Relaxed surfaces of NiPtBr2S2 (R-3m)

Miller indices refer to the conventional cell with roughly a = 3.6 Å, c = 34.4 Å. A slab's termination, or an adsorbate's site, needn't be the most stable one. Unless it was free, the lattice is the bulk crystal's, which may come from another functional.

A (0001) slab (2 Br, 1 Ni, 1 Pt and 2 S atoms, net moment 2 μB), relaxed in r2SCAN+rVV10 with the first 2 atoms held:
6
Lattice="3.5766 0 0 -1.7883 3.0974 0 0 0 22.6224" pbc="T T F"
Br 1.788 1.032 9.99
S 0 2.065 13.082
Br 0 0 7.107
Ni 0 2.065 8.549
Pt 0 0 14.295
S 1.788 1.032 15.514

A (0 1 -1 14) slab (12 Br, 6 Ni, 6 Pt and 12 S atoms, net moment 12 μB), relaxed in r2SCAN+rVV10:
36
Lattice="3.5766 0 0 0 18.4679 0 0 0 27.399" pbc="T T F"
Br 0 6.768 7.165
S 1.788 14.088 8.738
Ni 1.788 6.387 8.765
Br 1.788 3.928 8.945
Pt 0 15.635 9.144
S 1.788 17.109 9.175
Br 0 6.556 10.558
S 0 11.638 10.59
Ni 0 3.991 10.727
Br 0 1.464 10.926
Pt 1.788 13.186 10.962
S 0 14.727 11.272
S 1.788 9.212 12.398
Br 1.788 4.055 12.507
Ni 1.788 1.519 12.7
Pt 0 10.748 12.797
Br 1.788 17.458 12.916
S 1.788 12.291 13.183
S 0 6.748 14.216
Br 0 1.58 14.483
Pt 1.788 8.29 14.602
Ni 0 17.519 14.699
Br 0 14.983 14.892
S 0 9.826 15.001
S 1.788 4.311 16.127
Pt 0 5.852 16.437
Br 1.788 17.575 16.473
Ni 1.788 15.048 16.672
S 1.788 7.4 16.809
Br 1.788 12.482 16.841
S 0 1.93 18.224
Pt 1.788 3.403 18.255
Br 0 15.11 18.454
Ni 0 12.651 18.634
S 0 4.95 18.661
Br 1.788 12.271 20.234

A (0 1 -1 11) slab (12 Br, 6 Ni, 6 Pt and 12 S atoms, net moment 12 μB), relaxed in r2SCAN+rVV10 with the first 15 atoms held:
36
Lattice="3.5766 0 0 1.7883 16.1589 0 0 0 28.73" pbc="T T F"
S 1.788 10.675 12.042
Pt 3.577 12.265 12.162
S 1.788 13.855 12.281
Br 1.788 5.573 12.807
Ni 1.788 3.097 13.263
Br 1.788 0.621 13.72
S 3.577 8.498 14.245
Pt 1.788 10.088 14.365
S 3.577 11.678 14.485
Br 3.577 3.396 15.01
Ni 3.577 0.92 15.467
Br 1.788 14.603 15.923
S 1.788 6.321 16.449
Pt 3.577 7.911 16.568
S 1.788 9.501 16.688
Br 3.577 7.714 7.207
S 1.788 15.051 7.655
S 3.577 1.952 7.774
Pt 1.788 0.481 7.887
Ni 1.788 7.501 8.835
Br 1.788 5.075 9.268
S 3.577 12.828 9.835
Pt 1.788 14.421 9.976
S 3.577 15.987 10.098
Br 3.577 7.852 10.605
Ni 3.577 5.328 11.027
Br 3.577 2.836 11.491
Br 1.788 1.182 17.231
Ni 3.577 14.85 17.691
Br 3.577 12.323 18.118
Pt 1.788 5.704 18.672
S 3.577 4.234 18.793
S 3.577 7.295 18.888
Br 1.788 15.096 19.458
Ni 1.788 12.668 19.886
Br 3.577 12.449 21.514

A (1 0 -1 10) slab (10 Br, 5 Ni, 5 Pt and 10 S atoms, net moment 10 μB), relaxed in r2SCAN+rVV10:
30
Lattice="3.5766 0 0 0 15.4507 0 0 0 26.5973" pbc="T T F"
S 0 6.532 7.294
Br 1.788 0.415 8.444
Br 1.788 12.458 8.667
Pt 1.788 6.649 8.763
Ni 0 14.11 8.827
S 1.788 8.87 9.44
S 0 6.413 10.336
Br 0 2.653 10.759
Ni 1.788 0.891 10.978
Pt 0 8.713 11.013
Br 0 14.575 11.231
S 0 11.005 11.721
S 1.788 8.488 12.58
Br 1.788 4.786 13.116
Ni 0 3.032 13.299
Pt 1.788 10.757 13.299
Br 1.788 1.278 13.481
S 1.788 13.027 14.017
S 0 10.51 14.876
Br 0 6.939 15.366
Ni 1.788 5.173 15.619
Pt 0 12.802 15.585
Br 0 3.411 15.838
S 0 15.101 16.262
S 1.788 12.644 17.157
Ni 0 7.405 17.771
Pt 1.788 14.865 17.834
Br 1.788 9.057 17.93
Br 1.788 5.649 18.153
S 0 14.982 19.303
